Relaxed structures: P21/c La2Si2O7(001) on Pnma AlO2H(100)

1 cell of La2Si2O7(001) on 4 of AlO2H(100), with [100] along [010]; the film is strained by +4.5% and −0.3% in the plane and −1.3% along its normal. The learned potential PET-MAD placed the film on the substrate, for up to three pairs of terminations. DFT then relaxed up to 6 Å on each side of the interface, with the rest of the substrate held and the rest of the film rigid, and the same atoms of each slab alone.

The interface (32 Al, 32 H, 12 La, 106 O and 12 Si atoms), relaxed in r2SCAN+rVV10:
194
Lattice="5.6681 0 0 0 8.719 0 0 0 51.84" pbc="T T F"
O 0.71 0.562 6.803
O 3.544 0.562 6.803
H 0.71 1.529 6.77
H 3.544 1.529 6.77
O 0.71 4.921 6.803
O 3.544 4.921 6.803
H 0.71 5.888 6.77
H 3.544 5.888 6.77
Al 2.126 4.172 7.809
Al 4.96 4.172 7.809
Al 2.126 8.532 7.809
Al 4.96 8.532 7.809
O 0.709 3.039 8.218
O 3.543 3.039 8.218
O 0.709 7.399 8.218
O 3.543 7.399 8.218
O 2.126 0.897 9.25
O 4.96 0.897 9.25
O 2.126 5.257 9.25
O 4.96 5.257 9.25
Al 0.709 1.977 9.72
Al 3.543 1.977 9.72
Al 0.709 6.336 9.72
Al 3.543 6.336 9.72
H 2.124 3.987 10.254
H 4.958 3.987 10.254
H 2.124 8.346 10.254
H 4.958 8.346 10.254
O 2.126 3.042 10.574
O 4.96 3.042 10.574
O 2.126 7.401 10.574
O 4.96 7.401 10.574
O 0.709 1.313 11.593
O 3.542 1.313 11.593
O 0.709 5.672 11.593
O 3.542 5.672 11.593
H 0.709 0.367 11.934
H 3.542 0.367 11.934
H 0.709 4.727 11.934
H 3.542 4.727 11.934
Al 2.126 2.384 12.429
Al 4.96 2.384 12.429
Al 2.126 6.743 12.429
Al 4.96 6.743 12.429
O 0.709 3.457 12.943
O 3.542 3.457 12.943
O 0.709 7.817 12.943
O 3.542 7.817 12.943
O 2.126 1.278 13.921
O 4.96 1.278 13.921
O 2.126 5.637 13.921
O 4.96 5.637 13.921
Al 0.709 0.204 14.434
Al 3.542 0.204 14.434
Al 0.709 4.564 14.434
Al 3.542 4.564 14.434
H 2.126 2.547 14.929
H 4.96 2.547 14.929
H 2.126 6.907 14.929
H 4.96 6.907 14.929
O 2.126 3.492 15.271
O 4.96 3.492 15.271
O 2.126 7.852 15.271
O 4.96 7.852 15.271
O 0.709 0.867 16.282
O 3.542 0.867 16.282
O 0.709 5.227 16.282
O 3.542 5.227 16.282
H 0.709 1.812 16.623
H 3.542 1.812 16.623
H 0.709 6.172 16.623
H 3.542 6.172 16.623
Al 2.126 4.155 17.118
Al 4.96 4.155 17.118
Al 2.126 8.515 17.118
Al 4.96 8.515 17.118
O 0.709 3.082 17.632
O 3.542 3.082 17.632
O 0.709 7.441 17.632
O 3.542 7.441 17.632
O 2.126 0.902 18.609
O 4.96 0.902 18.609
O 2.126 5.262 18.609
O 4.96 5.262 18.609
Al 0.709 1.976 19.123
Al 3.542 1.976 19.123
Al 0.709 6.335 19.123
Al 3.542 6.335 19.123
H 2.126 3.992 19.618
H 4.96 3.992 19.618
H 2.126 8.351 19.618
H 4.96 8.351 19.618
O 2.126 3.047 19.959
O 4.96 3.047 19.959
O 2.126 7.406 19.959
O 4.96 7.406 19.959
O 0.691 1.298 20.983
O 3.556 1.297 20.984
O 0.711 5.691 20.975
O 3.543 5.694 20.976
H 0.725 4.75 21.277
H 3.527 4.752 21.276
H 0.699 0.362 21.374
H 3.549 0.355 21.367
Al 4.961 2.388 21.746
Al 2.124 6.794 21.827
Al 4.96 6.788 21.837
Al 2.124 2.305 21.869
O 0.712 3.416 22.327
O 3.545 3.41 22.336
O 3.545 7.849 22.343
O 0.701 7.841 22.357
O 2.102 1.19 23.289
O 2.136 5.647 23.3
O 4.966 5.645 23.284
O 4.96 1.363 23.359
Al 0.706 4.518 23.744
Al 3.579 4.521 23.745
Al 0.741 0.133 23.997
Al 3.49 0.186 23.966
H 4.962 2.13 23.982
H 2.171 6.915 24.317
H 4.904 7.023 24.373
O 4.919 7.958 24.648
O 2.154 3.848 24.806
O 4.992 3.759 24.769
O 2.143 7.798 24.767
H 2.239 2.882 24.904
O 3.412 1.381 25.573
O 0.798 1.066 25.666
Si 2.163 1.001 26.548
La 5.039 2.679 26.754
O 1.77 2.235 27.58
O 2.666 8.64 27.586
O 5.531 7.429 27.69
La 2.042 6.597 27.756
O 0.753 4.45 28.012
O 3.449 4.134 28.219
Si 1.993 3.508 28.556
Si 5.116 7.649 29.216
O 5.078 0.5 29.708
O 3.745 6.849 29.659
O 0.694 6.86 30.017
O 1.669 3.299 30.105
La 5.059 4.673 30.105
O 4.422 2.673 31.095
Si 4.896 1.132 31.216
La 2.194 7.195 31.91
O 3.663 0.433 32.041
O 0.605 0.955 32.116
O 3.793 5.314 32.177
O 0.735 4.794 32.252
La 2.205 2.839 32.385
Si 5.168 5.494 33.058
O 5.646 7.024 33.171
La 4.986 0.215 34.248
O 2.698 7.813 34.153
O 3.694 2.472 34.359
O 4.956 4.851 34.536
O 0.663 2.546 34.673
Si 4.94 3.318 35.054
Si 2.341 7.751 35.725
O 0.949 8.521 36.105
O 2.323 6.216 36.238
O 3.586 8.595 36.422
La 2.296 2.139 36.531
O 4.585 3.255 36.627
O 1.633 4.045 37.61
Si 2.112 5.575 37.717
La 5.075 8.236 38.393
O 0.876 6.278 38.522
O 3.486 5.755 38.599
O 1.013 1.397 38.663
O 3.625 1.913 38.738
La 5.089 3.873 38.869
Si 2.387 1.216 39.545
O 2.862 8.405 39.658
O 0.971 4.22 40.723
La 2.202 6.467 40.718
O 5.523 7.518 40.65
O 2.202 1.874 41.034
O 3.645 4.142 41.024
Si 2.236 3.439 41.49
Si 5.198 7.634 42.227
O 3.822 6.829 42.647
O 5.082 0.463 42.683
La 5.273 4.369 42.885
O 0.777 6.803 42.933
O 1.922 3.806 43.013
Si 5.257 1.062 44.24
O 4.954 2.634 44.156
La 2.452 7.782 44.528
O 1.105 0.692 44.672
O 4.218 0.177 45.121

The strained slab of P21/c La2Si2O7(001) alone (12 La, 42 O and 12 Si atoms), relaxed in r2SCAN+rVV10:
66
Lattice="5.6681 0 0 0 8.719 0 0 0 33.6" pbc="T T F"
O 0.676 1.169 6.928
O 3.232 2.346 7.12
Si 2.057 1.422 7.65
O 2.797 0.052 8.222
La 4.816 1.54 8.5
O 1.566 2.121 9.153
La 2.031 6.887 9.22
O 5.503 7.817 9.184
O 1.257 4.714 9.582
O 3.717 3.565 9.918
Si 2.111 3.392 10.047
Si 5.093 7.754 10.743
O 3.711 6.933 11.028
O 4.982 0.608 11.209
La 5.193 4.579 11.497
O 0.676 6.981 11.464
O 1.587 3.171 11.578
Si 4.885 1.201 12.748
O 4.438 2.742 12.719
La 2.193 7.203 13.385
O 3.663 0.441 13.516
O 0.604 0.964 13.591
O 0.734 4.802 13.727
O 3.793 5.322 13.652
La 2.204 2.848 13.86
Si 5.167 5.502 14.533
O 5.645 7.032 14.646
O 2.697 7.821 15.628
La 4.985 0.223 15.723
O 3.694 2.48 15.835
O 4.956 4.859 16.011
O 0.662 2.555 16.149
Si 4.939 3.326 16.529
Si 2.341 7.759 17.201
O 0.948 8.53 17.58
O 2.322 6.224 17.713
O 3.585 8.604 17.897
La 2.295 2.147 18.006
O 4.585 3.264 18.102
O 1.632 4.054 19.085
Si 2.111 5.584 19.192
La 5.075 8.244 19.869
O 0.875 6.286 19.997
O 1.012 1.405 20.138
O 3.486 5.764 20.074
O 3.624 1.922 20.214
La 5.088 3.881 20.344
Si 2.386 1.225 21.02
O 2.861 8.413 21.133
O 5.522 7.526 22.126
O 0.97 4.228 22.198
La 2.201 6.475 22.193
O 2.201 1.883 22.509
O 3.644 4.15 22.5
Si 2.235 3.447 22.965
Si 5.197 7.642 23.702
O 3.821 6.837 24.122
O 5.081 0.471 24.158
La 5.272 4.378 24.36
O 0.777 6.811 24.408
O 1.922 3.815 24.488
O 4.953 2.643 25.631
Si 5.256 1.07 25.716
La 2.451 7.79 26.004
O 1.104 0.701 26.147
O 4.217 0.185 26.596

The interface (32 Al, 32 H, 12 La, 106 O and 12 Si atoms), relaxed in r2SCAN+rVV10:
194
Lattice="5.6681 0 0 0 8.719 0 0 0 53.76" pbc="T T F"
O 0.71 0.562 7.099
O 3.544 0.562 7.099
H 0.71 1.529 7.066
H 3.544 1.529 7.066
O 0.71 4.921 7.099
O 3.544 4.921 7.099
H 0.71 5.888 7.066
H 3.544 5.888 7.066
Al 2.126 4.172 8.104
Al 4.96 4.172 8.104
Al 2.126 8.532 8.104
Al 4.96 8.532 8.104
O 0.709 3.039 8.514
O 3.543 3.039 8.514
O 0.709 7.399 8.514
O 3.543 7.399 8.514
O 2.126 0.897 9.546
O 4.96 0.897 9.546
O 2.126 5.257 9.546
O 4.96 5.257 9.546
Al 0.709 1.977 10.015
Al 3.543 1.977 10.015
Al 0.709 6.336 10.015
Al 3.543 6.336 10.015
H 2.124 3.987 10.55
H 4.958 3.987 10.55
H 2.124 8.346 10.55
H 4.958 8.346 10.55
O 2.126 3.042 10.87
O 4.96 3.042 10.87
O 2.126 7.401 10.87
O 4.96 7.401 10.87
O 0.709 1.313 11.889
O 3.542 1.313 11.889
O 0.709 5.672 11.889
O 3.542 5.672 11.889
H 0.709 0.367 12.23
H 3.542 0.367 12.23
H 0.709 4.727 12.23
H 3.542 4.727 12.23
Al 2.126 2.384 12.725
Al 4.96 2.384 12.725
Al 2.126 6.743 12.725
Al 4.96 6.743 12.725
O 0.709 3.457 13.239
O 3.542 3.457 13.239
O 0.709 7.817 13.239
O 3.542 7.817 13.239
O 2.126 1.278 14.216
O 4.96 1.278 14.216
O 2.126 5.637 14.216
O 4.96 5.637 14.216
Al 0.709 0.204 14.73
Al 3.542 0.204 14.73
Al 0.709 4.564 14.73
Al 3.542 4.564 14.73
H 2.126 2.547 15.225
H 4.96 2.547 15.225
H 2.126 6.907 15.225
H 4.96 6.907 15.225
O 2.126 3.492 15.567
O 4.96 3.492 15.567
O 2.126 7.852 15.567
O 4.96 7.852 15.567
O 0.709 0.867 16.578
O 3.542 0.867 16.578
O 0.709 5.227 16.578
O 3.542 5.227 16.578
H 0.709 1.812 16.919
H 3.542 1.812 16.919
H 0.709 6.172 16.919
H 3.542 6.172 16.919
Al 2.126 4.155 17.414
Al 4.96 4.155 17.414
Al 2.126 8.515 17.414
Al 4.96 8.515 17.414
O 0.709 3.082 17.928
O 3.542 3.082 17.928
O 0.709 7.441 17.928
O 3.542 7.441 17.928
O 2.126 0.902 18.905
O 4.96 0.902 18.905
O 2.126 5.262 18.905
O 4.96 5.262 18.905
Al 0.709 1.976 19.419
Al 3.542 1.976 19.419
Al 0.709 6.335 19.419
Al 3.542 6.335 19.419
H 2.126 3.992 19.914
H 4.96 3.992 19.914
H 2.126 8.351 19.914
H 4.96 8.351 19.914
O 2.126 3.047 20.255
O 4.96 3.047 20.255
O 2.126 7.406 20.255
O 4.96 7.406 20.255
O 0.709 1.301 21.273
O 3.546 1.292 21.266
O 0.706 5.684 21.268
O 3.54 5.688 21.259
H 3.541 4.732 21.517
H 0.712 0.359 21.614
H 3.545 0.351 21.597
H 0.707 4.741 21.583
Al 2.121 2.352 22.117
Al 4.968 2.351 22.115
Al 2.12 6.756 22.139
Al 4.964 6.755 22.141
O 0.711 3.434 22.626
O 3.544 3.423 22.556
O 0.71 7.825 22.645
O 3.544 7.811 22.647
O 2.135 1.316 23.63
O 4.962 1.315 23.641
O 2.114 5.63 23.572
O 4.956 5.624 23.575
Al 3.534 4.564 23.9
Al 0.726 0.168 24.133
Al 3.554 0.16 24.129
Al 0.702 4.568 24.051
H 4.922 2.72 24.723
H 2.169 2.764 24.802
O 2.181 3.725 25.032
O 4.918 3.673 25.006
O 2.146 8.282 25.167
O 4.982 8.252 25.155
H 5.032 7.465 25.746
H 2.192 7.536 25.824
O 5.339 6.022 26.748
O 2.325 6.329 26.94
La 3.675 4.535 27.165
Si 0.969 5.868 27.696
O 1.224 4.268 28.042
O 4.046 3.347 29.114
O 0.745 6.648 29.106
O 5.194 0.364 29.417
La 0.838 2.34 29.38
O 2.016 0.217 29.84
Si 0.668 8.025 29.956
Si 3.789 3.523 30.713
O 2.4 2.794 31.147
O 3.788 5.077 31.155
La 3.779 0.365 31.434
O 5.065 2.708 31.363
O 0.248 7.728 31.495
O 3.079 7.217 32.578
Si 3.579 5.69 32.667
La 0.879 3.006 33.331
O 2.348 4.963 33.462
O 4.958 5.485 33.537
O 2.478 1.125 33.598
O 5.088 0.605 33.673
La 0.89 7.369 33.806
Si 3.852 1.304 34.479
O 4.331 2.835 34.593
O 1.382 3.624 35.574
La 3.67 4.745 35.669
O 2.379 7.002 35.781
O 3.641 0.662 35.957
O 5.016 7.076 36.095
Si 3.624 7.848 36.475
Si 1.026 3.562 37.147
O 5.302 4.332 37.526
O 1.008 2.027 37.659
O 2.27 4.407 37.843
La 0.98 6.669 37.952
O 3.27 7.785 38.048
O 0.317 8.575 39.031
Si 0.796 1.386 39.138
La 3.76 4.047 39.815
O 5.229 2.089 39.943
O 2.171 1.566 40.02
O 5.366 5.927 40.084
O 2.31 6.443 40.16
La 3.774 8.403 40.29
Si 1.071 5.746 40.966
O 1.546 4.216 41.079
O 4.375 3.689 42.109
La 0.863 2.35 42.202
O 5.217 0.001 42.26
O 0.841 6.367 42.458
O 2.191 8.651 42.504
Si 0.814 7.905 42.942
Si 3.965 3.435 43.664
O 2.622 2.519 43.794
La 3.79 0.403 44.221
O 5.116 2.385 44.21
O 3.864 4.844 44.457
O 0.514 8.032 44.534
O 3.312 7.258 45.541
Si 3.658 5.655 45.855
La 1.024 6.925 46.534
O 2.329 5.202 46.643
O 5.007 5.612 46.719

The strained slab of P21/c La2Si2O7(001) alone (12 La, 42 O and 12 Si atoms), relaxed in r2SCAN+rVV10:
66
Lattice="5.6681 0 0 0 8.719 0 0 0 33.6" pbc="T T F"
O 5.03 5.69 6.84
O 1.917 6.866 7.032
Si 0.743 5.943 7.562
O 1.482 4.574 8.135
La 3.502 6.061 8.412
La 0.717 2.69 9.133
O 4.188 3.619 9.096
O 0.251 6.643 9.064
O 5.609 0.516 9.494
O 2.402 8.088 9.83
Si 0.796 7.914 9.959
Si 3.778 3.556 10.655
O 2.396 2.736 10.94
O 3.668 5.129 11.121
La 3.878 0.382 11.409
O 5.03 2.783 11.376
O 0.272 7.692 11.49
O 3.123 7.263 12.631
Si 3.571 5.722 12.66
La 0.879 3.006 13.297
O 2.349 4.962 13.428
O 4.958 5.485 13.503
O 5.088 0.604 13.639
O 2.478 1.124 13.564
La 0.89 7.369 13.772
Si 3.853 1.304 14.445
O 4.331 2.834 14.558
O 1.383 3.623 15.54
La 3.67 4.745 15.635
O 2.379 7.001 15.746
O 3.641 0.661 15.923
O 5.016 7.076 16.061
Si 3.625 7.847 16.441
Si 1.026 3.561 17.113
O 5.302 4.332 17.492
O 1.008 2.026 17.625
O 2.271 4.406 17.809
La 0.981 6.668 17.918
O 3.27 7.785 18.014
O 0.318 8.575 18.997
Si 0.797 1.386 19.104
La 3.76 4.046 19.78
O 5.229 2.089 19.909
O 2.171 1.566 19.986
O 5.366 5.926 20.05
O 2.31 6.443 20.125
La 3.774 8.403 20.256
Si 1.072 5.746 20.932
O 1.547 4.215 21.045
O 4.375 3.689 22.075
O 5.218 0.001 22.226
La 0.863 2.35 22.168
O 0.841 6.366 22.424
O 2.192 8.651 22.47
Si 0.814 7.904 22.908
Si 3.965 3.434 23.63
O 2.622 2.518 23.76
La 3.791 0.403 24.187
O 5.116 2.384 24.175
O 3.864 4.844 24.423
O 0.514 8.032 24.5
O 3.312 7.258 25.507
Si 3.658 5.654 25.821
La 1.025 6.925 26.5
O 2.329 5.201 26.609
O 5.007 5.612 26.685
